Relaxed crystal structures

Y2Te3 (R-3m), relaxed in r2SCAN:
{"group": "R-3m", "cell": {"a": 4.397, "c": 32.214}, "sites": [["Te", "3a", 0, 0, 0], ["Y", "6c", 0, 0, 0.3957], ["Te", "6c", 0, 0, 0.2226]]}

Lu2Te3 (R-3m), relaxed in r2SCAN:
{"group": "R-3m", "cell": {"a": 4.296, "c": 32.07}, "sites": [["Te", "3a", 0, 0, 0], ["Lu", "6c", 0, 0, 0.3951], ["Te", "6c", 0, 0, 0.2234]]}

Lu2Te3 (R-3m), relaxed in r2SCANh:
{"group": "R-3m", "cell": {"a": 4.3, "c": 32.061}, "sites": [["Te", "3a", 0, 0, 0], ["Lu", "6c", 0, 0, 0.3952], ["Te", "6c", 0, 0, 0.2234]]}

Y2Po3 (R-3m), relaxed in r2SCAN:
{"group": "R-3m", "cell": {"a": 4.476, "c": 33.058}, "sites": [["Po", "3a", 0, 0, 0], ["Y", "6c", 0, 0, 0.3959], ["Po", "6c", 0, 0, 0.2206]]}

Hf2GeTe2 (R-3m), relaxed in r2SCAN:
{"group": "R-3m", "cell": {"a": 3.895, "c": 30.281}, "sites": [["Ge", "3a", 0, 0, 0], ["Hf", "6c", 0, 0, 0.3843], ["Te", "6c", 0, 0, 0.2233]]}

La2Po3 (R-3m), relaxed in r2SCAN:
{"group": "R-3m", "cell": {"a": 4.757, "c": 33.375}, "sites": [["Po", "3a", 0, 0, 0], ["La", "6c", 0, 0, 0.397], ["Po", "6c", 0, 0, 0.2201]]}

Y2Po3 (Fddd), relaxed in r2SCAN:
{"group": "Fddd", "origin": 2, "cell": {"a": 8.918, "b": 12.616, "c": 26.728}, "sites": [["Y", "16g", 0.125, 0.125, 0.0427], ["Y", "16g", 0.125, 0.125, 0.3743], ["Po", "16e", 0.3809, 0.125, 0.125], ["Po", "32h", 0.1234, 0.3736, 0.7086]]}
